Relaxed structures from a DFT study of an adlayer of CHC on Co/Si-terminated CoSi(100)

They can include metastable forms and reference structures, such as a clean host or a free molecule. Learned potentials proposed many of the starting structures, and made any amorphous part.

A slab (C6Co48H3Si48), relaxed in rev-vdW-DF2 with the first 48 atoms held:
105
Lattice="12.4992 0 0 -3.1248 9.3744 0 0 0 25" pbc="T T F"
Co 0 2.219 6
Co 6.25 2.219 6
Co 3.125 5.344 6
Co 9.374 5.344 6
Co 0 8.469 6
Co 6.25 8.469 6
Si 0.983 0 6.055
Si 7.232 0 6.055
Si 4.107 3.125 6.055
Si 10.357 3.125 6.055
Si 0.983 6.25 6.055
Si 7.232 6.25 6.055
Si 4.687 0.58 6.874
Si 10.937 0.58 6.874
Co 2.468 1.562 6.929
Co 8.718 1.562 6.929
Si 1.562 3.704 6.874
Si 7.812 3.704 6.874
Co -0.657 4.687 6.929
Co 5.593 4.687 6.929
Si -1.562 6.829 6.874
Si 4.687 6.829 6.874
Co 2.468 7.812 6.929
Co 8.718 7.812 6.929
Co 4.687 2.468 8.21
Co 10.937 2.468 8.21
Co 1.562 5.593 8.21
Co 7.812 5.593 8.21
Co -1.562 8.718 8.21
Co 4.687 8.718 8.21
Si 0.58 1.562 8.264
Si 6.829 1.562 8.264
Si 3.704 4.687 8.264
Si 9.954 4.687 8.264
Si 0.58 7.812 8.264
Si 6.829 7.812 8.264
Co 5.344 0 9.139
Co 11.594 0 9.139
Si 3.125 0.983 9.084
Si 9.374 0.983 9.084
Co 2.219 3.125 9.139
Co 8.469 3.125 9.139
Si 0 4.107 9.084
Si 6.25 4.107 9.084
Co -0.906 6.25 9.139
Co 5.344 6.25 9.139
Si 3.125 7.232 9.084
Si 9.374 7.232 9.084
Co 0.017 2.21 10.409
Co 6.248 2.199 10.415
Si 10.378 3.101 10.437
Co 9.378 5.327 10.431
Co 3.124 5.35 10.44
Co -0.016 8.474 10.426
Co 6.249 8.455 10.417
Si 0.975 0.006 10.504
Si 4.124 3.118 10.463
Si 0.983 6.282 10.515
Si 7.234 6.26 10.505
Si 4.103 9.345 10.463
Si 4.649 0.577 11.303
Si 10.923 0.552 11.29
Co 8.741 1.541 11.291
Co 2.47 1.582 11.346
Si 1.562 3.716 11.294
Si 7.801 3.692 11.298
Co -0.601 4.677 11.274
Co 5.656 4.68 11.316
Si -1.593 6.83 11.328
Si 4.65 6.843 11.312
Co 2.42 7.831 11.413
Co 8.701 7.781 11.356
Si 6.916 1.487 12.633
Co 10.964 2.464 12.57
Si 10.038 4.547 12.601
Si 3.776 4.627 12.622
Co -1.544 8.745 12.635
Co 4.716 8.755 12.607
Co 4.734 2.455 12.659
Co 1.583 5.566 12.718
Co 7.882 5.554 12.713
Si 0.598 1.598 12.852
Si 0.556 7.803 12.91
Si 6.821 7.838 12.905
Co 11.513 0.072 13.44
Co 5.196 0.155 13.523
Si 3.046 1.003 13.54
Si 9.427 0.964 13.518
Co 8.488 3.099 13.458
Co 2.198 3.193 13.485
Si -0.006 4.035 13.479
Co -1.03 6.149 13.482
Co 5.147 6.309 13.486
Si 6.221 4.427 13.66
Si 9.41 7.53 13.685
Si 3.164 7.66 13.805
C 6.312 2.646 14.071
C 9.487 5.73 14.076
C 3.162 5.831 14.083
C 8.603 4.708 14.54
C 5.331 1.756 14.594
C 2.294 4.817 14.577
H 4.711 2.061 15.448
H 8.044 4.832 15.486
H 1.684 5.005 15.473

A slab (C6Co48H3Si48), relaxed in rev-vdW-DF2 with the first 48 atoms held:
105
Lattice="12.4992 0 0 -3.1248 9.3744 0 0 0 25" pbc="T T F"
Co 0 2.219 6
Co 6.25 2.219 6
Co 3.125 5.344 6
Co 9.374 5.344 6
Co 0 8.469 6
Co 6.25 8.469 6
Si 0.983 0 6.055
Si 7.232 0 6.055
Si 4.107 3.125 6.055
Si 10.357 3.125 6.055
Si 0.983 6.25 6.055
Si 7.232 6.25 6.055
Si 4.687 0.58 6.874
Si 10.937 0.58 6.874
Co 2.468 1.562 6.929
Co 8.718 1.562 6.929
Si 1.562 3.704 6.874
Si 7.812 3.704 6.874
Co -0.657 4.687 6.929
Co 5.593 4.687 6.929
Si -1.562 6.829 6.874
Si 4.687 6.829 6.874
Co 2.468 7.812 6.929
Co 8.718 7.812 6.929
Co 4.687 2.468 8.21
Co 10.937 2.468 8.21
Co 1.562 5.593 8.21
Co 7.812 5.593 8.21
Co -1.562 8.718 8.21
Co 4.687 8.718 8.21
Si 0.58 1.562 8.264
Si 6.829 1.562 8.264
Si 3.704 4.687 8.264
Si 9.954 4.687 8.264
Si 0.58 7.812 8.264
Si 6.829 7.812 8.264
Co 5.344 0 9.139
Co 11.594 0 9.139
Si 3.125 0.983 9.084
Si 9.374 0.983 9.084
Co 2.219 3.125 9.139
Co 8.469 3.125 9.139
Si 0 4.107 9.084
Si 6.25 4.107 9.084
Co -0.906 6.25 9.139
Co 5.344 6.25 9.139
Si 3.125 7.232 9.084
Si 9.374 7.232 9.084
Co 0.011 2.212 10.409
Co 6.265 2.22 10.422
Co 3.131 5.333 10.419
Co 9.371 5.334 10.419
Co 0.007 8.469 10.426
Co 6.261 8.487 10.411
Si 0.989 0.004 10.527
Si 7.247 0.012 10.483
Si 4.109 3.11 10.521
Si 10.349 3.123 10.474
Si 0.981 6.259 10.475
Si 7.227 6.254 10.495
Si 4.675 0.553 11.301
Si 10.952 0.572 11.284
Si 1.566 3.713 11.28
Si 7.794 3.701 11.344
Co -0.652 4.654 11.283
Si -1.567 6.801 11.291
Si 4.7 6.854 11.265
Co 2.505 7.791 11.275
Co 8.732 7.797 11.31
Co 2.488 1.533 11.4
Co 8.751 1.567 11.358
Co 5.579 4.66 11.356
Co 10.944 2.486 12.577
Co 1.558 5.633 12.583
Co 7.832 5.636 12.618
Co 4.767 8.765 12.608
Si 6.916 1.506 12.721
Co 4.866 2.421 12.65
Co -1.454 8.634 12.655
Si 0.581 1.72 12.778
Si 9.947 4.654 12.764
Si 3.69 4.844 12.797
Si 0.658 7.764 12.83
Si 6.899 7.854 12.871
Co 11.68 0.025 13.43
Co 2.24 3.205 13.445
Co -0.955 6.154 13.406
Co 5.318 6.31 13.353
Co 2.225 9.318 13.386
Si 0.054 4.087 13.473
Si 9.421 7.143 13.476
Si 3.216 7.25 13.462
Si 9.521 0.877 13.603
Si 3.25 0.957 13.613
Co 8.426 3.137 13.577
Si 6.311 4.233 13.626
C 3.787 3.069 14.332
C 0.663 0.047 14.382
C 5.135 3.116 14.63
C -1.126 9.339 14.658
C 8.804 1.809 15.009
H 5.57 2.45 15.386
H -0.737 8.68 15.444
C 8.257 2.873 15.484
H 7.883 3.351 16.383

A slab (C6Co48H3Si48), relaxed in rev-vdW-DF2 with the first 48 atoms held:
105
Lattice="12.4992 0 0 -3.1248 9.3744 0 0 0 25" pbc="T T F"
Co 0 2.219 6
Co 6.25 2.219 6
Co 3.125 5.344 6
Co 9.374 5.344 6
Co 0 8.469 6
Co 6.25 8.469 6
Si 0.983 0 6.055
Si 7.232 0 6.055
Si 4.107 3.125 6.055
Si 10.357 3.125 6.055
Si 0.983 6.25 6.055
Si 7.232 6.25 6.055
Si 4.687 0.58 6.874
Si 10.937 0.58 6.874
Co 2.468 1.562 6.929
Co 8.718 1.562 6.929
Si 1.562 3.704 6.874
Si 7.812 3.704 6.874
Co -0.657 4.687 6.929
Co 5.593 4.687 6.929
Si -1.562 6.829 6.874
Si 4.687 6.829 6.874
Co 2.468 7.812 6.929
Co 8.718 7.812 6.929
Co 4.687 2.468 8.21
Co 10.937 2.468 8.21
Co 1.562 5.593 8.21
Co 7.812 5.593 8.21
Co -1.562 8.718 8.21
Co 4.687 8.718 8.21
Si 0.58 1.562 8.264
Si 6.829 1.562 8.264
Si 3.704 4.687 8.264
Si 9.954 4.687 8.264
Si 0.58 7.812 8.264
Si 6.829 7.812 8.264
Co 5.344 0 9.139
Co 11.594 0 9.139
Si 3.125 0.983 9.084
Si 9.374 0.983 9.084
Co 2.219 3.125 9.139
Co 8.469 3.125 9.139
Si 0 4.107 9.084
Si 6.25 4.107 9.084
Co -0.906 6.25 9.139
Co 5.344 6.25 9.139
Si 3.125 7.232 9.084
Si 9.374 7.232 9.084
Co 0 2.202 10.393
Co 6.245 2.238 10.426
Si 10.365 3.096 10.441
Co 3.125 5.332 10.44
Co 9.38 5.327 10.415
Co 0.005 8.461 10.423
Co 6.248 8.47 10.436
Si 0.984 0.009 10.482
Si 7.232 0.031 10.521
Si 4.103 3.129 10.536
Si 7.245 6.228 10.47
Si 0.986 6.264 10.479
Si 4.674 0.564 11.303
Si 10.914 0.576 11.3
Co 2.467 1.544 11.318
Si 1.548 3.683 11.3
Si 7.785 3.704 11.296
Co -0.62 4.667 11.251
Si -1.576 6.831 11.317
Si 4.688 6.86 11.288
Co 2.494 7.801 11.299
Co 8.755 7.793 11.287
Co 8.714 1.58 11.373
Co 5.585 4.687 11.408
Co 10.995 2.49 12.575
Si 10.071 4.595 12.588
Co 1.519 5.61 12.604
Si 6.938 7.739 12.639
Co -1.534 8.755 12.618
Co 4.798 2.407 12.664
Co 7.909 5.591 12.683
Co 4.744 8.728 12.703
Si 0.584 1.561 12.834
Si 3.66 4.836 12.841
Si 6.917 1.562 12.914
Si 0.563 7.774 12.857
Co 2.17 9.311 13.411
Co 11.44 0.029 13.472
Si 3.173 0.913 13.494
Co 2.178 3.093 13.456
Co 8.423 3.276 13.473
Si 0.048 4.053 13.499
Co -1.001 6.162 13.469
Co 5.331 6.358 13.459
Si 3.09 7.211 13.476
Si 6.291 4.167 13.586
Si 9.468 7.556 13.7
Si 9.468 1.413 13.802
C 9.505 5.754 14.085
C 6.339 8.97 14.078
C 3.755 3.32 14.284
C 5.45 7.967 14.541
C 5.079 3.196 14.647
C 8.536 4.84 14.598
H 5.411 2.54 15.464
H 7.954 5.113 15.491
H 4.858 8.116 15.457

A slab (C10Co48H5Si48), relaxed in rev-vdW-DF2 with the first 48 atoms held:
111
Lattice="12.4992 0 0 -3.1248 9.3744 0 0 0 25" pbc="T T F"
Co 0 2.219 6
Co 6.25 2.219 6
Co 3.125 5.344 6
Co 9.374 5.344 6
Co 0 8.469 6
Co 6.25 8.469 6
Si 0.983 0 6.055
Si 7.232 0 6.055
Si 4.107 3.125 6.055
Si 10.357 3.125 6.055
Si 0.983 6.25 6.055
Si 7.232 6.25 6.055
Si 4.687 0.58 6.874
Si 10.937 0.58 6.874
Co 2.468 1.562 6.929
Co 8.718 1.562 6.929
Si 1.562 3.704 6.874
Si 7.812 3.704 6.874
Co -0.657 4.687 6.929
Co 5.593 4.687 6.929
Si -1.562 6.829 6.874
Si 4.687 6.829 6.874
Co 2.468 7.812 6.929
Co 8.718 7.812 6.929
Co 4.687 2.468 8.21
Co 10.937 2.468 8.21
Co 1.562 5.593 8.21
Co 7.812 5.593 8.21
Co -1.562 8.718 8.21
Co 4.687 8.718 8.21
Si 0.58 1.562 8.264
Si 6.829 1.562 8.264
Si 3.704 4.687 8.264
Si 9.954 4.687 8.264
Si 0.58 7.812 8.264
Si 6.829 7.812 8.264
Co 5.344 0 9.139
Co 11.594 0 9.139
Si 3.125 0.983 9.084
Si 9.374 0.983 9.084
Co 2.219 3.125 9.139
Co 8.469 3.125 9.139
Si 0 4.107 9.084
Si 6.25 4.107 9.084
Co -0.906 6.25 9.139
Co 5.344 6.25 9.139
Si 3.125 7.232 9.084
Si 9.374 7.232 9.084
Co 0.007 2.217 10.404
Co 6.254 2.215 10.417
Co 9.374 5.34 10.422
Co 3.132 5.356 10.419
Co 0.002 8.467 10.421
Co 6.266 8.478 10.405
Si 0.982 0.001 10.525
Si 7.238 0.006 10.467
Si 4.109 3.123 10.514
Si 10.348 3.131 10.473
Si 7.233 6.243 10.518
Si 0.99 6.264 10.468
Si 4.665 0.558 11.316
Si 10.956 0.593 11.261
Co 8.744 1.553 11.344
Si 1.57 3.727 11.279
Si 7.802 3.673 11.322
Co -0.634 4.663 11.274
Si -1.578 6.802 11.292
Si 4.709 6.848 11.267
Co 2.496 7.815 11.342
Co 2.468 1.55 11.378
Co 5.594 4.658 11.372
Co 8.728 7.774 11.377
Co 4.816 2.413 12.649
Co 10.937 2.502 12.573
Co 1.58 5.65 12.581
Co 4.705 8.755 12.567
Si 6.872 1.488 12.698
Co 7.915 5.521 12.655
Si 0.638 7.765 12.723
Co -1.437 8.663 12.655
Si 0.57 1.75 12.76
Si 10.013 4.639 12.784
Si 3.7 4.858 12.772
Si 6.831 7.984 12.764
Co 11.665 0.08 13.401
Co -0.924 6.184 13.391
Co 5.397 6.332 13.414
Co 2.224 3.225 13.454
Si 0.061 4.117 13.473
Co 2.15 9.354 13.543
Si 9.498 0.905 13.603
Si 3.179 1.029 13.608
Co 8.402 3.087 13.555
Si 6.309 4.147 13.603
Si 3.253 7.181 13.601
Si 9.474 7.206 13.579
C 0.63 0.005 14.391
C 3.762 3.132 14.357
C 6.883 6.288 14.383
C 5.104 3.12 14.641
C 8.229 6.246 14.645
C -1.147 9.364 14.655
C 8.793 1.788 15.044
C 2.537 8.057 15.042
H 5.526 2.44 15.391
H 8.638 5.59 15.421
H -0.72 8.704 15.421
C 8.221 2.845 15.491
C 1.982 9.121 15.489
H 4.709 0.236 16.371
H 7.82 3.323 16.378

A slab (C10Co48H5Si48), relaxed in rev-vdW-DF2 with the first 48 atoms held:
111
Lattice="12.4992 0 0 -3.1248 9.3744 0 0 0 25" pbc="T T F"
Co 0 2.219 6
Co 6.25 2.219 6
Co 3.125 5.344 6
Co 9.374 5.344 6
Co 0 8.469 6
Co 6.25 8.469 6
Si 0.983 0 6.055
Si 7.232 0 6.055
Si 4.107 3.125 6.055
Si 10.357 3.125 6.055
Si 0.983 6.25 6.055
Si 7.232 6.25 6.055
Si 4.687 0.58 6.874
Si 10.937 0.58 6.874
Co 2.468 1.562 6.929
Co 8.718 1.562 6.929
Si 1.562 3.704 6.874
Si 7.812 3.704 6.874
Co -0.657 4.687 6.929
Co 5.593 4.687 6.929
Si -1.562 6.829 6.874
Si 4.687 6.829 6.874
Co 2.468 7.812 6.929
Co 8.718 7.812 6.929
Co 4.687 2.468 8.21
Co 10.937 2.468 8.21
Co 1.562 5.593 8.21
Co 7.812 5.593 8.21
Co -1.562 8.718 8.21
Co 4.687 8.718 8.21
Si 0.58 1.562 8.264
Si 6.829 1.562 8.264
Si 3.704 4.687 8.264
Si 9.954 4.687 8.264
Si 0.58 7.812 8.264
Si 6.829 7.812 8.264
Co 5.344 0 9.139
Co 11.594 0 9.139
Si 3.125 0.983 9.084
Si 9.374 0.983 9.084
Co 2.219 3.125 9.139
Co 8.469 3.125 9.139
Si 0 4.107 9.084
Si 6.25 4.107 9.084
Co -0.906 6.25 9.139
Co 5.344 6.25 9.139
Si 3.125 7.232 9.084
Si 9.374 7.232 9.084
Co 0.015 2.207 10.409
Co 6.271 2.224 10.409
Co 9.39 5.348 10.413
Co 3.138 5.351 10.421
Co 0.023 8.476 10.411
Co 6.273 8.472 10.408
Si 4.111 3.119 10.489
Si 10.35 3.111 10.489
Si 7.235 6.24 10.489
Si 0.991 6.252 10.485
Si -2.138 9.366 10.497
Si 4.115 9.368 10.483
Si 4.695 0.571 11.31
Si 10.949 0.562 11.311
Si 1.562 3.693 11.318
Si 7.828 3.689 11.318
Co -0.651 4.652 11.285
Si -1.557 6.81 11.291
Si 4.698 6.815 11.313
Co 8.727 1.545 11.372
Co 2.473 1.552 11.373
Co 5.592 4.669 11.368
Co 2.476 7.806 11.368
Co 8.729 7.785 11.375
Co 4.722 2.477 12.592
Co 10.969 2.48 12.597
Co 1.604 5.622 12.601
Co 7.831 5.582 12.584
Co -1.516 8.707 12.595
Co 4.726 8.724 12.579
Si 0.564 1.526 12.747
Si 6.81 1.526 12.73
Si 6.81 7.764 12.746
Si 3.681 4.643 12.751
Si 9.943 4.672 12.82
Si 0.582 7.788 12.778
Si 0.049 4.091 13.439
Co -0.911 6.176 13.389
Co 5.304 6.213 13.537
Co 8.448 9.335 13.522
Co 2.192 9.361 13.536
Si 3.212 0.894 13.578
Si 9.47 0.866 13.579
Co 2.143 3.104 13.564
Co 8.437 3.087 13.558
Si 6.337 4.012 13.588
Si 9.486 7.094 13.58
Si 3.222 7.15 13.584
C 2.56 1.785 15.046
C 8.825 1.77 15.04
C 8.86 8.031 15.029
C 2.579 8.058 15.044
C 5.692 4.911 15.052
C 8.289 2.845 15.486
C 2.068 2.861 15.527
C 5.182 6 15.489
C 8.373 9.124 15.478
C 2.08 9.152 15.482
H 4.822 0.334 16.33
H 11.146 0.314 16.332
H 7.883 3.369 16.344
H 4.798 6.557 16.334
H 1.725 3.399 16.402

A slab (C10Co48H5Si48), relaxed in rev-vdW-DF2 with the first 48 atoms held:
111
Lattice="12.4992 0 0 -3.1248 9.3744 0 0 0 25" pbc="T T F"
Co 0 2.219 6
Co 6.25 2.219 6
Co 3.125 5.344 6
Co 9.374 5.344 6
Co 0 8.469 6
Co 6.25 8.469 6
Si 0.983 0 6.055
Si 7.232 0 6.055
Si 4.107 3.125 6.055
Si 10.357 3.125 6.055
Si 0.983 6.25 6.055
Si 7.232 6.25 6.055
Si 4.687 0.58 6.874
Si 10.937 0.58 6.874
Co 2.468 1.562 6.929
Co 8.718 1.562 6.929
Si 1.562 3.704 6.874
Si 7.812 3.704 6.874
Co -0.657 4.687 6.929
Co 5.593 4.687 6.929
Si -1.562 6.829 6.874
Si 4.687 6.829 6.874
Co 2.468 7.812 6.929
Co 8.718 7.812 6.929
Co 4.687 2.468 8.21
Co 10.937 2.468 8.21
Co 1.562 5.593 8.21
Co 7.812 5.593 8.21
Co -1.562 8.718 8.21
Co 4.687 8.718 8.21
Si 0.58 1.562 8.264
Si 6.829 1.562 8.264
Si 3.704 4.687 8.264
Si 9.954 4.687 8.264
Si 0.58 7.812 8.264
Si 6.829 7.812 8.264
Co 5.344 0 9.139
Co 11.594 0 9.139
Si 3.125 0.983 9.084
Si 9.374 0.983 9.084
Co 2.219 3.125 9.139
Co 8.469 3.125 9.139
Si 0 4.107 9.084
Si 6.25 4.107 9.084
Co -0.906 6.25 9.139
Co 5.344 6.25 9.139
Si 3.125 7.232 9.084
Si 9.374 7.232 9.084
Co 0 2.214 10.408
Co 6.257 2.215 10.413
Co 3.127 5.343 10.414
Co 9.37 5.351 10.409
Co -0.003 8.468 10.418
Co 6.253 8.47 10.413
Si 0.982 0.003 10.513
Si 4.106 3.132 10.499
Si 10.352 3.141 10.478
Si 0.987 6.269 10.498
Si 7.235 6.262 10.521
Si 4.107 9.373 10.5
Si 4.684 0.576 11.274
Si 10.942 0.596 11.28
Co 8.739 1.53 11.325
Si 1.561 3.707 11.272
Si 7.819 3.717 11.266
Co -0.633 4.68 11.28
Co 5.621 4.659 11.342
Si -1.572 6.806 11.296
Si 4.694 6.834 11.275
Co 2.474 1.536 11.369
Co 2.501 7.785 11.352
Co 8.747 7.79 11.362
Co 4.752 2.447 12.616
Co 10.952 2.533 12.587
Co 1.633 5.576 12.622
Co -1.482 8.667 12.64
Co 4.78 8.713 12.633
Si 6.875 1.669 12.739
Si 3.753 4.811 12.74
Co 7.94 5.578 12.658
Si 6.893 7.955 12.747
Si 0.578 1.707 12.751
Si 10.053 4.705 12.816
Si 0.638 7.921 12.756
Co 8.469 3.142 13.326
Co 5.378 0.056 13.412
Co 11.64 0.082 13.421
Co 2.22 3.184 13.433
Co -0.866 6.242 13.443
Co 5.397 6.305 13.405
Si 0.041 4.074 13.489
Si 3.211 0.993 13.619
Si 9.488 1.048 13.607
Si 6.351 4.109 13.573
Si 3.254 7.248 13.636
Si 9.489 7.223 13.646
C 3.759 3.198 14.346
C 0.662 6.402 14.347
C 0.628 0.009 14.394
C 6.881 0.063 14.371
C 6.874 6.317 14.392
C 8.235 0.05 14.641
C 5.103 3.127 14.623
C 1.991 6.258 14.641
C 8.217 6.247 14.676
C -1.151 9.366 14.658
H 5.49 2.423 15.371
H 2.343 5.548 15.402
H -0.733 8.683 15.407
H 5.516 8.75 15.409
H 8.603 5.58 15.458

A slab (C10Co48H5Si48), relaxed in rev-vdW-DF2 with the first 48 atoms held:
111
Lattice="12.4992 0 0 -3.1248 9.3744 0 0 0 25" pbc="T T F"
Co 0 2.219 6
Co 6.25 2.219 6
Co 3.125 5.344 6
Co 9.374 5.344 6
Co 0 8.469 6
Co 6.25 8.469 6
Si 0.983 0 6.055
Si 7.232 0 6.055
Si 4.107 3.125 6.055
Si 10.357 3.125 6.055
Si 0.983 6.25 6.055
Si 7.232 6.25 6.055
Si 4.687 0.58 6.874
Si 10.937 0.58 6.874
Co 2.468 1.562 6.929
Co 8.718 1.562 6.929
Si 1.562 3.704 6.874
Si 7.812 3.704 6.874
Co -0.657 4.687 6.929
Co 5.593 4.687 6.929
Si -1.562 6.829 6.874
Si 4.687 6.829 6.874
Co 2.468 7.812 6.929
Co 8.718 7.812 6.929
Co 4.687 2.468 8.21
Co 10.937 2.468 8.21
Co 1.562 5.593 8.21
Co 7.812 5.593 8.21
Co -1.562 8.718 8.21
Co 4.687 8.718 8.21
Si 0.58 1.562 8.264
Si 6.829 1.562 8.264
Si 3.704 4.687 8.264
Si 9.954 4.687 8.264
Si 0.58 7.812 8.264
Si 6.829 7.812 8.264
Co 5.344 0 9.139
Co 11.594 0 9.139
Si 3.125 0.983 9.084
Si 9.374 0.983 9.084
Co 2.219 3.125 9.139
Co 8.469 3.125 9.139
Si 0 4.107 9.084
Si 6.25 4.107 9.084
Co -0.906 6.25 9.139
Co 5.344 6.25 9.139
Si 3.125 7.232 9.084
Si 9.374 7.232 9.084
Co 0.015 2.203 10.407
Co 6.28 2.23 10.409
Co 3.132 5.336 10.424
Co 9.381 5.354 10.4
Co 0.016 8.472 10.419
Co 6.259 8.476 10.417
Si 4.117 3.127 10.488
Si 10.352 3.12 10.482
Si 0.986 6.237 10.515
Si 7.233 6.246 10.484
Si -2.141 9.369 10.482
Si 4.114 9.371 10.492
Si 4.704 0.596 11.262
Si 10.944 0.563 11.312
Si 1.553 3.678 11.312
Si 7.838 3.701 11.312
Co -0.653 4.662 11.29
Si -1.562 6.81 11.292
Si 4.67 6.816 11.335
Co 2.486 1.548 11.367
Co 8.729 1.558 11.368
Co 5.617 4.684 11.357
Co 2.467 7.774 11.355
Co 8.715 7.787 11.37
Co 4.752 2.502 12.597
Co 10.956 2.485 12.588
Co 7.852 5.593 12.584
Co -1.575 8.706 12.571
Co 4.747 8.756 12.61
Si 0.553 1.5 12.728
Si 3.745 4.611 12.729
Co 1.694 5.535 12.667
Si 6.818 7.766 12.738
Si 6.857 1.577 12.77
Si 9.97 4.702 12.798
Si 0.555 7.952 12.789
Co 5.343 0.035 13.34
Si 0.005 4.034 13.44
Co -0.847 6.225 13.445
Co 8.439 9.329 13.531
Si 3.241 0.915 13.574
Si 9.476 0.887 13.591
Co 2.112 3.074 13.55
Co 8.459 3.125 13.565
Si 6.351 4.05 13.586
Co 5.289 6.243 13.554
Si 9.487 7.085 13.604
Si 3.216 7.332 13.602
C 0.674 6.306 14.347
C 2.015 6.272 14.635
C 2.543 1.758 15.044
C 8.819 1.8 15.041
C 5.673 4.945 15.042
C 8.857 8.028 15.043
H 2.424 5.621 15.418
C 2 2.809 15.522
C 8.293 2.883 15.486
C 5.161 6.03 15.494
C 8.35 9.115 15.486
H 11.111 0.295 16.342
H 7.89 3.409 16.344
H 1.609 3.304 16.403
H 4.814 6.56 16.374

A slab (C12Co48H6Si48), relaxed in rev-vdW-DF2 with the first 48 atoms held:
114
Lattice="12.4992 0 0 -3.1248 9.3744 0 0 0 25" pbc="T T F"
Co 0 2.219 6
Co 6.25 2.219 6
Co 3.125 5.344 6
Co 9.374 5.344 6
Co 0 8.469 6
Co 6.25 8.469 6
Si 0.983 0 6.055
Si 7.232 0 6.055
Si 4.107 3.125 6.055
Si 10.357 3.125 6.055
Si 0.983 6.25 6.055
Si 7.232 6.25 6.055
Si 4.687 0.58 6.874
Si 10.937 0.58 6.874
Co 2.468 1.562 6.929
Co 8.718 1.562 6.929
Si 1.562 3.704 6.874
Si 7.812 3.704 6.874
Co -0.657 4.687 6.929
Co 5.593 4.687 6.929
Si -1.562 6.829 6.874
Si 4.687 6.829 6.874
Co 2.468 7.812 6.929
Co 8.718 7.812 6.929
Co 4.687 2.468 8.21
Co 10.937 2.468 8.21
Co 1.562 5.593 8.21
Co 7.812 5.593 8.21
Co -1.562 8.718 8.21
Co 4.687 8.718 8.21
Si 0.58 1.562 8.264
Si 6.829 1.562 8.264
Si 3.704 4.687 8.264
Si 9.954 4.687 8.264
Si 0.58 7.812 8.264
Si 6.829 7.812 8.264
Co 5.344 0 9.139
Co 11.594 0 9.139
Si 3.125 0.983 9.084
Si 9.374 0.983 9.084
Co 2.219 3.125 9.139
Co 8.469 3.125 9.139
Si 0 4.107 9.084
Si 6.25 4.107 9.084
Co -0.906 6.25 9.139
Co 5.344 6.25 9.139
Si 3.125 7.232 9.084
Si 9.374 7.232 9.084
Co -0.002 2.219 10.411
Co 6.247 2.219 10.411
Co 3.123 5.344 10.411
Co 9.372 5.344 10.411
Co -0.002 8.469 10.411
Co 6.248 8.469 10.411
Si 0.982 0.01 10.502
Si 7.231 0.01 10.502
Si 4.106 3.135 10.502
Si 10.356 3.135 10.502
Si 0.982 6.26 10.502
Si 7.231 6.26 10.502
Si 4.689 0.582 11.272
Si 10.938 0.581 11.273
Co 2.495 1.535 11.345
Co 8.745 1.535 11.345
Si 1.564 3.706 11.273
Si 7.814 3.706 11.273
Co -0.629 4.66 11.345
Co 5.62 4.66 11.345
Si -1.561 6.831 11.273
Si 4.689 6.831 11.273
Co 2.495 7.785 11.345
Co 8.744 7.785 11.345
Co 4.761 2.453 12.629
Co 11.011 2.453 12.629
Co 1.636 5.578 12.629
Co 7.886 5.578 12.629
Co -1.488 8.703 12.629
Co 4.762 8.703 12.629
Si 0.63 1.685 12.729
Si 6.879 1.686 12.728
Si 3.754 4.811 12.729
Si 10.004 4.81 12.729
Si 0.629 7.936 12.728
Si 6.879 7.935 12.73
Co 5.378 0.056 13.41
Co 11.627 0.056 13.411
Co 2.252 3.18 13.41
Co 8.502 3.18 13.41
Co -0.872 6.306 13.41
Co 5.377 6.306 13.41
Si 3.223 0.991 13.625
Si 9.472 0.992 13.625
Si 0.097 4.115 13.624
Si 6.347 4.116 13.625
Si 3.222 7.241 13.625
Si 9.472 7.241 13.625
C 0.619 0.064 14.386
C 6.868 0.064 14.386
C 3.743 3.188 14.386
C 9.993 3.189 14.386
C 0.618 6.314 14.387
C 6.867 6.313 14.386
C 1.965 0.003 14.651
C 8.214 0.004 14.651
C 5.089 3.128 14.651
C 11.339 3.128 14.65
C 1.964 6.253 14.651
C 8.214 6.253 14.651
H -0.763 2.432 15.401
H 5.487 2.432 15.401
H 2.362 5.557 15.402
H 8.611 5.556 15.401
H -0.763 8.681 15.401
H 5.487 8.682 15.402
